Relaxed surfaces of Sc4NiRh (I422)

Miller indices refer to the conventional cell with roughly a = 6.4 Å, c = 5.7 Å. A slab's termination, or an adsorbate's site, needn't be the most stable one. Unless it was free, the lattice is the bulk crystal's, which may come from another functional.

A (110) slab (6 Ni, 6 Rh and 24 Sc atoms, net moment 7.3 μB), relaxed in r2SCAN with the first 16 atoms held:
36
Lattice="5.3529 0 0 -0.6342 9.6097 0 0 0 28.5298" pbc="T T F"
Sc 5.169 1.553 11.993
Sc 2.543 3.252 11.993
Sc 2.176 6.358 11.993
Sc -0.45 8.057 11.993
Sc 2.676 0 13.6
Sc -0.317 4.805 13.6
Ni 0 0 14.265
Rh 3.856 2.402 14.265
Ni 2.359 4.805 14.265
Rh 0.863 7.207 14.265
Sc 1.18 2.402 14.93
Sc 3.539 7.207 14.93
Sc 4.04 0.849 16.537
Sc 3.672 3.955 16.537
Sc 1.046 5.654 16.537
Sc 0.679 8.76 16.537
Sc 3.977 0.964 7.766
Sc 0.721 8.648 7.767
Sc 1.3 2.403 8.99
Sc 3.401 7.202 8.98
Rh 5.346 -0.001 9.703
Ni 3.872 2.416 9.804
Ni 0.838 7.194 9.803
Rh 2.355 4.803 9.89
Sc 5.033 4.807 10.304
Sc 2.673 -0.001 10.446
Sc 3.54 7.208 18.104
Sc 1.179 2.401 18.2
Ni 3.857 2.402 18.619
Rh 0.005 0.006 18.743
Rh 2.355 4.797 18.744
Ni 0.863 7.206 18.828
Sc 4.961 4.819 19.561
Sc 2.119 9.597 19.563
Sc 2.2 6.291 20.798
Sc -0.469 8.12 20.798

A (110) slab (3 Ni, 3 Rh and 12 Sc atoms, net moment 1.9 μB), relaxed in r2SCAN with the first 6 atoms held:
18
Lattice="5.3529 0 0 -2.3594 4.8049 0 0 0 26.9233" pbc="T T F"
Sc -1.18 2.402 11.993
Ni 0 0 12.658
Rh 1.497 2.402 12.658
Sc 2.676 0 13.324
Sc 0.184 1.553 14.93
Sc 2.81 3.252 14.93
Sc 2.676 0 7.385
Rh 0 0 8.261
Ni 1.497 2.402 8.283
Sc -1.18 2.402 8.759
Sc 1.331 0.834 10.341
Sc 1.663 3.971 10.341
Sc 2.676 0 16.491
Rh 0 0 17.271
Ni 1.497 2.402 17.271
Sc -1.18 2.402 18.029
Sc 1.371 0.836 19.273
Sc 1.623 3.969 19.273

A (101) slab (3 Ni, 3 Rh and 12 Sc atoms, net moment 2.1 μB), relaxed in r2SCAN with the first 6 atoms held:
18
Lattice="5.3529 0 0 -1.4968 5.1393 0 0 0 26.1408" pbc="T T F"
Sc 1.814 0.059 11.698
Ni 4.49 0.647 12.009
Sc 3.177 3.052 12.319
Sc 0.45 2.258 13.821
Rh -0.863 4.664 14.132
Sc 3.311 0.112 14.443
Sc 4.193 2.348 7.506
Ni 1.375 2.942 7.987
Sc 1.698 0.286 8.071
Sc 2.862 4.542 9.561
Rh 3.07 1.739 9.856
Sc 0.337 2.399 10.197
Sc 3.308 2.905 15.941
Ni 0.548 3.563 16.297
Sc 0.767 0.755 16.584
Sc 1.898 5.033 18.067
Rh 2.231 2.398 18.179
Sc -0.578 2.988 18.661

A (211) slab (4 Ni, 4 Rh and 16 Sc atoms, net moment 3.4 μB), relaxed in r2SCAN with the first 12 atoms held:
24
Lattice="5.3529 0 0 -0.8626 8.5197 0 0 0 23.8679" pbc="T T F"
Ni 1.497 4.455 10.012
Sc 4.306 8.417 10.2
Sc 4.173 4.81 10.575
Sc 2.676 2.068 10.731
Sc 1.681 6.98 11.106
Rh 0 2.423 11.293
Ni 3.856 0.39 12.574
Sc 1.313 4.353 12.762
Sc 1.18 0.745 13.137
Sc 4.173 6.523 13.293
Sc 4.04 2.916 13.668
Rh 1.497 6.878 13.856
Ni 0.088 0.004 7.829
Sc 2.82 4.138 7.782
Sc 2.758 0.344 7.947
Sc 0.255 6.088 8.139
Sc 0.162 2.539 8.626
Rh 2.936 6.487 8.77
Ni 0.061 4.809 15.081
Sc 3.769 0.275 15.239
Sc 2.787 5.214 15.72
Sc 1.142 2.499 15.913
Rh 3.778 2.758 16.127
Sc 0.206 7.109 16.105

A (312) slab (7 Ni, 7 Rh and 28 Sc atoms, net moment 3.9 μB), relaxed in r2SCAN with the first 16 atoms held:
42
Lattice="5.3529 0 0 0.6342 13.2254 0 0 0 26.4541" pbc="T T F"
Sc 5.67 10.191 11.235
Sc 3.177 12.423 11.335
Sc 1.313 5.299 11.818
Sc 4.173 7.532 11.918
Ni 3.856 1.376 12.402
Rh 1.497 7.989 12.402
Sc 1.18 1.833 12.885
Sc 4.04 4.065 12.985
Sc 2.81 10.166 13.469
Sc 5.67 12.399 13.569
Ni 5.353 6.243 14.052
Rh 2.994 12.856 14.052
Sc 2.676 6.7 14.536
Sc 5.537 8.932 14.636
Sc 3.672 1.808 15.119
Sc 1.18 4.04 15.22
Sc 3.732 0.091 7.41
Sc 0.721 2.689 8.16
Sc 4.3 9.067 8.563
Sc 1.76 11.238 8.611
Ni 1.992 0.512 9.001
Rh 4.456 11.476 9.158
Ni 1.637 4.882 9.376
Sc 4.337 5.312 9.533
Sc 1.642 7.556 9.754
Sc 5.092 0.446 10.166
Sc 2.848 2.59 10.208
Ni 2.932 9.681 10.691
Rh 5.409 3.118 10.762
Rh 3.904 4.512 15.746
Ni 1.563 11.103 15.726
Sc 0.974 0.538 16.248
Sc 4.123 11.599 16.232
Sc 5.284 6.668 16.713
Sc 2.634 8.887 16.881
Rh 5.362 9.35 17.141
Ni 2.384 2.73 17.286
Sc 5.16 3.232 17.885
Sc 2.589 5.167 17.878
Sc 1.273 11.499 18.381
Sc 3.346 0.693 18.573
Rh 0.645 0.804 18.665

A (321) slab (7 Ni, 7 Rh and 28 Sc atoms, net moment 5.4 μB), relaxed in r2SCAN with the first 15 atoms held:
42
Lattice="5.3529 0 0 2.1309 12.8426 0 0 0 26.6741" pbc="T T F"
Sc 4.173 4.09 11.472
Rh 5.353 1.607 11.699
Sc 4.306 7.7 11.824
Sc 1.681 6.11 12.425
Ni 5.987 12.203 12.549
Sc 1.814 9.72 12.777
Sc 3.311 12.438 13.172
Rh 4.49 9.956 13.399
Sc 1.313 3.205 13.524
Sc 4.04 1.616 14.125
Ni 2.994 7.709 14.249
Sc 4.173 5.226 14.477
Sc 5.67 7.944 14.871
Rh 1.497 5.462 15.099
Sc 5.803 11.554 15.223
Sc 3.686 0.064 7.586
Sc 3.22 10.549 7.756
Rh 5.941 10.495 8.473
Sc 2.911 3.92 8.597
Ni 3.831 12.724 8.952
Sc 5.622 2.228 9.143
Sc 5.619 5.784 9.299
Ni 4.41 8.364 9.361
Sc 1.79 8.52 9.745
Rh 2.984 6.058 10.031
Sc 7.139 12.093 10.21
Sc 4.52 10.634 10.69
Sc 2.71 1.316 10.836
Ni 1.498 3.844 10.802
Sc 3.137 9.989 15.795
Ni 5.368 3.248 16.023
Sc 1.214 0.731 16.123
Sc 2.702 3.49 16.729
Rh 3.89 0.972 16.847
Sc 2.903 7.115 16.815
Sc 5.56 5.451 17.357
Ni 4.562 11.497 17.557
Sc 5.633 9.112 17.959
Rh 2.925 9.321 18.183
Sc 7.3 11.793 18.29
Sc 5.285 2.389 18.456
Sc 2.534 0.586 19.033

A (100) slab (4 Ni, 4 Rh and 16 Sc atoms, net moment 0.7 μB), relaxed in r2SCAN:
24
Lattice="5.6611 0 0 0 6.4251 0 0 0 26.8096" pbc="T T F"
Sc 4.148 1.722 7.543
Sc 1.513 4.703 7.543
Rh 0 3.213 8.927
Ni 2.831 3.213 8.987
Sc 1.429 0.994 9.474
Sc 4.232 5.431 9.474
Sc 4.279 1.954 10.75
Sc 1.382 4.471 10.75
Ni 0 0 11.857
Rh 2.831 0 11.859
Sc 1.416 2.101 12.881
Sc 4.245 4.325 12.881
Sc 4.247 1.112 13.928
Sc 1.414 5.313 13.928
Rh 0 3.213 14.95
Ni 2.831 3.213 14.953
Sc 1.449 1.259 16.059
Sc 4.212 5.166 16.059
Sc 4.26 2.218 17.335
Sc 1.401 4.207 17.335
Ni 0 0 17.822
Rh 2.831 0 17.883
Sc 1.317 1.49 19.267
Sc 4.344 4.935 19.267

A (310) slab (6 Ni, 6 Rh and 24 Sc atoms, net moment 6.2 μB), relaxed in r2SCAN:
36
Lattice="5.6611 0 0 -2.8305 10.159 0 0 0 25.9009" pbc="T T F"
Sc -1.418 10.121 7.541
Sc -1.442 6.185 7.636
Ni -0.068 1.965 8.113
Rh 2.956 1.964 8.087
Sc 1.42 4.232 8.119
Sc 1.454 7.599 8.309
Sc 4.237 0.286 9.647
Sc 4.213 3.634 9.605
Rh 0.012 5.921 9.724
Ni 2.823 5.918 9.74
Sc 1.428 1.581 10.202
Sc -1.424 8.334 10.158
Sc 1.408 7.822 11.515
Sc 1.41 4.487 11.603
Ni -0.008 10.104 12.01
Rh 2.834 10.085 12.006
Sc -1.418 5.704 12.26
Sc 4.227 2.299 12.446
Sc 1.396 1.765 13.455
Sc -1.418 8.519 13.641
Ni -0.008 4.119 13.891
Rh 2.834 4.137 13.894
Sc 1.41 9.735 14.298
Sc 1.408 6.401 14.386
Sc 4.259 2.482 15.698
Sc -1.424 5.889 15.743
Rh 0.012 8.301 16.177
Ni 2.823 8.304 16.161
Sc 1.383 0.43 16.296
Sc 1.407 3.777 16.254
Sc 1.454 6.623 17.592
Rh 0.125 2.1 17.814
Ni 2.763 2.098 17.788
Sc 1.42 9.991 17.782
Sc -1.442 8.037 18.265
Sc 4.243 4.102 18.359

A (332) slab (8 Ni, 8 Rh and 32 Sc atoms, net moment 6 μB), relaxed in r2SCAN:
48
Lattice="9.0865 0 0 0 9.6306 0 0 0 24.4094" pbc="T T F"
Sc 2.281 1.104 7.531
Sc 2.272 7.547 7.589
Sc 0.707 4.628 7.773
Sc 3.825 4.683 7.763
Rh 4.346 9.267 7.786
Ni 0.225 9.247 7.909
Sc 6.825 8.346 8.416
Sc 5.226 1.888 8.906
Sc 8.478 1.901 8.915
Ni 4.552 6.826 8.942
Sc 6.832 5.193 9.007
Rh 9.077 6.795 8.973
Sc 2.285 2.764 10.243
Ni 9.035 4.244 10.233
Rh 4.61 4.253 10.182
Sc 2.253 5.891 10.234
Sc 3.792 9.115 10.203
Sc 0.68 9.075 10.272
Sc 6.819 3.224 11.399
Sc 6.785 0.069 11.459
Ni 4.539 1.766 11.5
Rh 9.083 1.753 11.545
Sc 5.209 6.638 11.54
Sc 8.388 6.583 11.589
Sc 3.844 4.134 12.821
Sc 0.665 4.078 12.87
Rh 4.54 8.964 12.864
Ni 9.083 8.951 12.91
Sc 2.242 1.017 12.95
Sc 2.276 7.493 13.01
Sc 5.223 1.641 14.137
Sc 8.336 1.602 14.207
Sc 6.797 4.826 14.176
Rh 0.066 6.463 14.227
Ni 4.492 6.473 14.176
Sc 6.829 7.952 14.167
Rh 4.534 3.921 15.436
Sc 2.288 5.524 15.402
Ni 0.008 3.89 15.467
Sc 0.683 8.828 15.504
Sc 3.935 8.815 15.495
Sc 2.282 2.37 15.993
Ni 4.768 1.47 16.501
Rh 8.889 1.45 16.624
Sc 8.368 6.033 16.646
Sc 5.25 6.088 16.637
Sc 6.815 3.17 16.821
Sc 6.824 9.613 16.878

A (112) slab (5 Ni, 5 Rh and 20 Sc atoms, net moment 3.9 μB), relaxed in r2SCAN:
30
Lattice="5.3529 0 0 0 9.0865 0 0 0 26.2086" pbc="T T F"
Sc 1.851 2.276 7.52
Sc 0.197 5.13 8.288
Sc 0.195 8.545 8.313
Rh 2.831 4.43 8.439
Ni 2.831 0.164 8.503
Sc 4.35 2.282 9.278
Sc 3.104 6.824 9.635
Sc 1.789 0.668 10.722
Sc 1.778 3.861 10.692
Ni 4.509 4.576 10.703
Rh 4.51 9.034 10.73
Sc 0.446 6.786 11.484
Sc 4.677 2.26 12.323
Rh 0.634 4.584 13.104
Sc 3.311 5.201 13.104
Sc 3.311 8.375 13.104
Ni 0.634 9.015 13.104
Sc 1.944 2.26 13.886
Sc 0.822 6.786 14.725
Sc 4.832 0.668 15.486
Sc 4.844 3.861 15.516
Ni 2.112 4.576 15.506
Rh 2.111 9.034 15.478
Sc 3.517 6.824 16.573
Sc 2.272 2.282 16.931
Ni 3.79 0.164 17.706
Rh 3.791 4.43 17.77
Sc 1.072 5.13 17.921
Sc 1.073 8.545 17.896
Sc 4.77 2.276 18.689

A (111) slab (12 Ni, 12 Rh and 48 Sc atoms, net moment 3.9 μB), relaxed in r2SCAN:
72
Lattice="9.0865 0 0 0 14.5174 0 0 0 25.5299" pbc="T T F"
Sc 5.127 13.84 7.641
Sc 8.38 13.931 7.677
Sc 2.269 10.363 7.954
Sc 6.816 2.88 8.072
Rh 4.771 4.343 8.544
Sc 6.853 6.032 8.644
Rh 0.105 11.553 8.562
Ni 4.364 11.583 8.611
Ni 8.878 4.329 8.685
Sc 2.222 13.271 8.933
Sc 5.144 9.024 9.191
Sc 0.586 1.89 9.303
Sc 3.852 1.941 9.288
Sc 8.502 9.022 9.251
Sc 2.281 5.161 9.355
Sc 6.778 12.136 9.623
Ni 4.589 6.577 10.099
Rh 4.515 13.953 10.129
Rh 0.006 6.596 10.162
Ni 9.056 13.906 10.161
Sc 6.801 0.76 10.442
Sc 2.291 8.146 10.483
Sc 5.299 4.089 10.956
Sc 8.428 4.115 11.041
Sc 0.678 11.33 11.039
Sc 3.86 11.304 11.02
Sc 6.845 7.301 11.475
Sc 2.252 0.196 11.589
Rh 4.574 8.838 11.819
Ni 4.548 1.608 11.875
Rh 9.077 1.577 11.919
Ni 0.051 8.853 11.893
Sc 2.313 3.289 12.137
Sc 6.848 10.357 12.204
Sc 3.897 6.318 12.691
Sc 0.7 6.348 12.772
Sc 5.243 13.52 12.757
Sc 8.44 13.55 12.839
Sc 2.304 9.51 13.326
Sc 6.856 2.061 13.393
Rh 4.534 3.774 13.611
Ni 4.594 11.014 13.637
Ni 0.004 3.743 13.655
Rh 0.031 11.03 13.711
Sc 6.795 5.154 13.941
Sc 2.302 12.566 14.055
Sc 3.885 1.236 14.489
Sc 5.221 8.537 14.491
Sc 8.403 8.564 14.51
Sc 0.756 1.262 14.574
Sc 6.834 11.721 15.047
Sc 2.257 4.591 15.088
Rh 9.058 5.915 15.401
Ni 4.512 5.961 15.369
Ni 0.045 13.291 15.431
Rh 4.549 13.272 15.367
Sc 2.235 7.732 15.907
Sc 6.824 0.189 16.175
Sc 8.395 3.409 16.242
Sc 5.129 3.46 16.227
Sc 0.601 10.844 16.339
Sc 3.959 10.846 16.279
Sc 6.765 6.597 16.597
Ni 4.335 1.022 16.845
Ni 8.907 8.285 16.919
Sc 2.31 13.836 16.886
Rh 0.228 1.007 16.986
Rh 4.649 8.314 16.968
Sc 2.273 2.47 17.458
Sc 6.813 9.504 17.576
Sc 3.836 5.937 17.853
Sc 0.584 6.028 17.889
